Relaxed structures from a DFT study of Au on Se's site in free-standing monolayer InSe

They can include metastable forms and reference structures, such as a clean host or a free molecule. Learned potentials proposed many of the starting structures, and made any amorphous part.

A slab (AuIn72Se71, charge +1), relaxed in rev-vdW-DF2:
144
Lattice="24.2958 0 0 -12.1479 21.0408 0 0 0 21" pbc="T T F"
Se -0.001 2.338 7.743
Se 4.085 2.323 7.813
Se 20.211 2.323 7.81
Se -2.029 5.883 7.812
Se 2.03 5.883 7.812
Se 0 9.368 7.848
Se -10.092 19.849 7.813
Se 10.093 19.849 7.813
Se -6.06 19.864 7.848
Se 6.06 19.864 7.848
Se 8.106 2.337 7.861
Se 12.148 2.338 7.866
Se 16.189 2.337 7.86
Se 6.081 5.849 7.857
Se 10.125 5.845 7.865
Se 14.17 5.845 7.864
Se 18.215 5.849 7.856
Se -4.052 9.359 7.86
Se 4.052 9.359 7.861
Se 8.1 9.354 7.865
Se 12.148 9.352 7.866
Se 16.196 9.354 7.864
Se -6.074 12.859 7.865
Se -2.025 12.863 7.86
Se 2.025 12.863 7.86
Se 6.074 12.858 7.866
Se 10.122 12.857 7.865
Se 14.173 12.857 7.864
Se -8.094 16.359 7.861
Se -4.046 16.363 7.86
Se 0 16.365 7.861
Se 4.046 16.363 7.86
Se 8.094 16.359 7.86
Se 12.148 16.358 7.856
Se -2.021 19.87 7.86
Se 2.02 19.87 7.86
In 2.035 3.513 8.985
In 22.26 3.513 8.986
In 12.148 21.029 8.988
In 6.09 3.513 9.138
In 18.206 3.512 9.136
In 0 7.035 9.119
In 4.063 7.025 9.138
In 20.234 7.025 9.137
In -2.027 10.53 9.148
In 2.027 10.531 9.148
In -6.067 17.528 9.148
In 6.067 17.527 9.148
In 10.12 17.517 9.138
In 14.175 17.517 9.138
In -8.08 21.03 9.12
In -4.04 21.038 9.148
In 4.039 21.038 9.147
In 8.08 21.031 9.119
In 12.148 -0.001 9.154
In 10.129 3.51 9.156
In 14.166 3.51 9.156
In 8.109 7.02 9.154
In 12.148 7.016 9.157
In 16.187 7.019 9.153
In 6.08 10.524 9.157
In 10.125 10.52 9.157
In 14.17 10.52 9.157
In 18.216 10.524 9.155
In -4.049 14.028 9.155
In 0 14.03 9.153
In 4.048 14.028 9.155
In 8.098 14.021 9.157
In 12.148 14.017 9.153
In 16.197 14.021 9.156
In -2.022 17.533 9.153
In 2.022 17.533 9.153
In 2.135 3.571 11.794
In 22.158 3.572 11.794
In 12.149 20.914 11.796
In 6.086 3.516 11.949
In 18.209 3.515 11.946
In 0.001 7.023 11.924
In 4.062 7.02 11.949
In 20.233 7.021 11.948
In 10.124 17.52 11.948
In 14.171 17.52 11.949
In -8.09 21.036 11.925
In 8.091 21.037 11.924
In 12.148 -0.001 11.961
In 10.124 3.51 11.964
In 14.171 3.51 11.964
In 8.107 7.019 11.962
In 12.148 7.015 11.965
In 16.189 7.018 11.961
In -2.024 10.524 11.954
In 2.024 10.524 11.955
In 6.077 10.52 11.965
In 10.124 10.52 11.965
In 14.171 10.52 11.965
In 18.218 10.521 11.963
In -4.049 14.028 11.962
In 0 14.028 11.96
In 4.048 14.028 11.962
In 8.1 14.025 11.964
In 12.148 14.019 11.961
In 16.195 14.025 11.964
In -6.071 17.533 11.955
In -2.024 17.534 11.96
In 2.024 17.534 11.96
In 6.071 17.533 11.954
In -4.047 21.038 11.955
In 4.046 21.038 11.954
Au -0.001 2.34 13.024
Se 4.006 2.342 13.214
Se 8.086 2.336 13.249
Se 16.21 2.336 13.248
Se 20.289 2.342 13.214
Se -2.006 5.806 13.213
Se 2.006 5.805 13.214
Se 6.069 5.842 13.246
Se 18.227 5.841 13.244
Se -4.042 9.342 13.248
Se 0 9.334 13.239
Se 4.041 9.341 13.249
Se -8.104 16.377 13.248
Se 8.103 16.377 13.249
Se 12.147 16.372 13.246
Se -10.147 19.908 13.214
Se -6.088 19.88 13.24
Se 6.089 19.881 13.238
Se 10.147 19.908 13.213
Se 12.148 2.337 13.254
Se 10.122 5.844 13.256
Se 14.174 5.844 13.256
Se 8.098 9.35 13.257
Se 12.148 9.352 13.256
Se 16.198 9.35 13.255
Se -6.073 12.859 13.254
Se -2.024 12.854 13.251
Se 2.024 12.854 13.251
Se 6.073 12.859 13.254
Se 10.124 12.86 13.256
Se 14.172 12.86 13.256
Se -4.053 16.368 13.251
Se 0 16.365 13.251
Se 4.052 16.368 13.251
Se -2.029 19.873 13.251
Se 2.029 19.873 13.251

A slab (AuIn72Se71, net moment 1 μB), relaxed in rev-vdW-DF2:
144
Lattice="24.2958 0 0 -12.1479 21.0408 0 0 0 21" pbc="T T F"
Se 4.079 2.347 7.769
Se 8.12 2.338 7.777
Se 12.158 2.333 7.777
Se 16.199 2.33 7.789
Se 20.232 2.308 7.775
Se 0.07 2.377 7.833
Se 14.188 5.847 7.785
Se 18.236 5.837 7.804
Se -2.011 5.852 7.793
Se 2.047 5.867 7.769
Se 6.094 5.856 7.776
Se 10.143 5.852 7.774
Se -4.047 9.339 7.809
Se 0.002 9.342 7.805
Se 4.06 9.37 7.777
Se 8.115 9.365 7.774
Se 12.164 9.361 7.785
Se 16.209 9.353 7.8
Se -6.078 12.856 7.811
Se -2.032 12.851 7.797
Se 2.017 12.852 7.793
Se 6.075 12.87 7.776
Se 10.133 12.87 7.785
Se 14.179 12.867 7.8
Se -8.108 16.373 7.809
Se -4.06 16.363 7.797
Se -0.013 16.358 7.793
Se 4.035 16.358 7.788
Se 8.092 16.37 7.789
Se 12.148 16.38 7.804
Se -10.111 19.879 7.793
Se -6.081 19.878 7.805
Se -2.034 19.868 7.793
Se 2.012 19.863 7.788
Se 6.06 19.864 7.803
Se 10.09 19.873 7.774
In 24.282 0.005 9.033
In 22.27 3.491 9.031
In 4.051 0.031 9.089
In 8.097 0.008 9.083
In 12.139 0 9.076
In 6.097 3.515 9.061
In 10.14 3.513 9.064
In 14.175 3.507 9.071
In 18.224 3.494 9.08
In 2.119 3.562 9.145
In -4.035 7.002 9.099
In 0.028 7 9.09
In 4.068 7.03 9.061
In 8.119 7.026 9.062
In 12.162 7.02 9.07
In 16.207 7.012 9.084
In -6.066 10.517 9.099
In -2.021 10.515 9.091
In 2.031 10.515 9.083
In 6.088 10.532 9.064
In 10.136 10.529 9.07
In 14.183 10.526 9.084
In -8.098 14.036 9.099
In -4.05 14.027 9.091
In -0.007 14.02 9.084
In 4.045 14.02 9.076
In 8.1 14.029 9.071
In 12.152 14.036 9.084
In -6.078 17.54 9.091
In -2.034 17.531 9.084
In 2.012 17.527 9.08
In 6.059 17.522 9.081
In 10.113 17.542 9.079
In -10.126 17.552 9.099
In 4.031 21.034 9.081
In 8.082 21.03 9.1
In 22.148 3.356 11.838
In 11.953 21.009 11.839
In 4.024 0.049 11.898
In 8.085 0.011 11.891
In 6.142 3.525 11.867
In 10.151 3.515 11.869
In 14.162 3.508 11.876
In 18.179 3.488 11.889
In -4.016 6.962 11.908
In 0.03 6.969 11.898
In 8.13 7.032 11.867
In 12.166 7.023 11.876
In 16.209 7.013 11.891
In 4.1 7.065 11.867
In -6.06 10.506 11.906
In -2.022 10.505 11.896
In 2.027 10.504 11.891
In 6.095 10.54 11.869
In 10.14 10.531 11.876
In 14.185 10.528 11.891
In -8.104 14.046 11.906
In -4.053 14.026 11.898
In -0.012 14.015 11.891
In 4.037 14.01 11.884
In 8.094 14.017 11.876
In 12.153 14.037 11.89
In -6.086 17.545 11.896
In -2.041 17.53 11.891
In 2.001 17.521 11.886
In 6.042 17.505 11.886
In 10.085 17.505 11.888
In -10.152 17.589 11.908
In -0.021 21.038 11.884
In 4.008 21.027 11.886
In 8.036 21.004 11.914
In 2.174 3.596 11.984
Au 0.053 2.368 13.044
Se -10.214 19.973 13.15
Se 8.148 2.349 13.176
Se 12.153 2.335 13.174
Se 16.161 2.323 13.181
Se 20.148 2.288 13.23
Se 4.186 2.353 13.229
Se -1.982 5.716 13.15
Se 14.18 5.843 13.171
Se 18.226 5.825 13.18
Se 6.11 5.866 13.154
Se 10.144 5.853 13.162
Se 2.107 5.958 13.23
Se -4.034 9.314 13.187
Se -0.002 9.323 13.172
Se 16.202 9.347 13.187
Se 4.084 9.39 13.176
Se 8.116 9.366 13.162
Se 12.159 9.357 13.172
Se -2.033 12.845 13.186
Se 2.013 12.844 13.176
Se -6.078 12.856 13.186
Se 6.074 12.864 13.174
Se 10.126 12.865 13.171
Se 14.171 12.864 13.187
Se 4.02 16.344 13.178
Se 8.068 16.341 13.18
Se -8.124 16.398 13.187
Se -4.065 16.365 13.186
Se -0.02 16.354 13.179
Se 12.133 16.378 13.18
Se 6.012 19.836 13.185
Se 10.029 19.809 13.231
Se -6.101 19.886 13.172
Se -2.043 19.869 13.176
Se 1.991 19.857 13.178

A slab (AuIn72Se71, charge -1), relaxed in rev-vdW-DF2:
144
Lattice="24.2958 0 0 -12.1479 21.0408 0 0 0 21" pbc="T T F"
Se 8.128 2.339 7.734
Se 12.166 2.327 7.723
Se 14.203 5.848 7.739
Se 6.106 5.863 7.735
Se 10.157 5.859 7.72
Se 4.065 9.377 7.734
Se 8.128 9.374 7.72
Se 12.179 9.369 7.737
Se 6.073 12.879 7.723
Se 10.141 12.883 7.739
Se 16.204 2.322 7.751
Se 20.246 2.289 7.755
Se 4.055 2.376 7.789
Se -1.996 5.831 7.787
Se 2.061 5.831 7.789
Se 18.255 5.826 7.783
Se -4.043 9.322 7.79
Se 0.005 9.315 7.796
Se 16.22 9.351 7.768
Se -2.039 12.839 7.767
Se 2.008 12.841 7.76
Se -6.082 12.854 7.789
Se 14.184 12.878 7.769
Se -0.027 16.35 7.76
Se -8.121 16.385 7.79
Se -4.073 16.363 7.768
Se 4.023 16.352 7.75
Se 8.088 16.379 7.752
Se 12.148 16.403 7.782
Se -10.121 19.903 7.788
Se -6.103 19.895 7.795
Se -2.049 19.866 7.761
Se 2 19.856 7.751
Se 6.055 19.861 7.783
Se 10.08 19.895 7.753
Se 0.131 2.414 7.952
In 12.129 -0.001 9.034
In 6.1 3.517 9.023
In 10.149 3.516 9.007
In 14.182 3.504 9.02
In 18.247 3.472 9.049
In 4.071 7.031 9.023
In 8.129 7.031 9.01
In 12.177 7.024 9.018
In 16.227 7.004 9.047
In 6.095 10.538 9.007
In 10.147 10.54 9.018
In 14.195 10.533 9.045
In 4.039 14.011 9.034
In 8.1 14.036 9.02
In 12.154 14.058 9.047
In 2.001 17.52 9.042
In 6.049 17.517 9.046
In 10.106 17.573 9.048
In 4.022 21.028 9.046
In 8.084 0.017 9.057
In 24.27 0.009 9.1
In 4.028 0.061 9.094
In 22.266 3.481 9.101
In -4.006 6.979 9.091
In 0.042 6.964 9.095
In -6.054 10.51 9.074
In -2.017 10.499 9.066
In 2.032 10.499 9.056
In -8.098 14.05 9.074
In -4.051 14.026 9.061
In -0.015 14.011 9.05
In -2.047 17.53 9.051
In -10.133 17.589 9.091
In -6.089 17.552 9.066
In 8.081 21.03 9.103
In 2.175 3.594 9.355
In 6.195 3.539 11.823
In 10.178 3.522 11.81
In 14.16 3.506 11.823
In 8.154 7.045 11.814
In 12.185 7.031 11.823
In 4.138 7.102 11.823
In 10.157 10.543 11.823
In 6.115 10.561 11.81
In 4.026 13.993 11.841
In 8.091 14.016 11.823
In 1.982 17.509 11.848
In -0.042 21.037 11.841
In 8.066 0.023 11.865
In 3.981 0.095 11.908
In 23.885 0.115 11.892
In 22.166 3.095 11.893
In 18.169 3.463 11.856
In -3.959 6.89 11.9
In 0.049 6.905 11.909
In 16.231 7.006 11.852
In -6.042 10.49 11.881
In -2.02 10.484 11.87
In 2.028 10.481 11.865
In 14.201 10.536 11.851
In -4.057 14.022 11.867
In -0.024 14.001 11.857
In -8.109 14.07 11.881
In 12.158 14.061 11.852
In -2.059 17.526 11.857
In 6.017 17.481 11.85
In 10.06 17.51 11.856
In -6.103 17.556 11.87
In -10.185 17.673 11.9
In 3.974 21.018 11.85
In 7.981 20.972 11.928
In 2.24 3.632 12.259
Se 12.16 2.334 13.129
Se 16.128 2.314 13.14
Au 0.128 2.411 13.128
Se 8.205 2.363 13.136
Se -1.955 5.6 13.114
Se 14.189 5.842 13.121
Se 18.23 5.806 13.145
Se 6.149 5.888 13.108
Se 10.168 5.861 13.105
Se -0.005 9.305 13.14
Se 4.125 9.432 13.136
Se 8.135 9.382 13.105
Se 12.17 9.364 13.122
Se 2.002 12.833 13.138
Se -6.083 12.853 13.15
Se 6.077 12.871 13.13
Se 10.13 12.873 13.121
Se -0.039 16.343 13.141
Se 3.991 16.32 13.14
Se 8.043 16.317 13.139
Se 12.118 16.391 13.146
Se 1.957 19.843 13.14
Se -6.116 19.89 13.141
Se -2.058 19.865 13.138
Se -10.301 20.055 13.112
Se -4.024 9.279 13.155
Se 16.206 9.342 13.151
Se -2.042 12.834 13.154
Se 14.169 12.87 13.15
Se -8.149 16.423 13.154
Se -4.079 16.362 13.154
Se 5.94 19.795 13.163
Se 20.032 2.236 13.268
Se 4.362 2.348 13.279
Se 2.19 6.111 13.28
Se 9.928 19.736 13.269
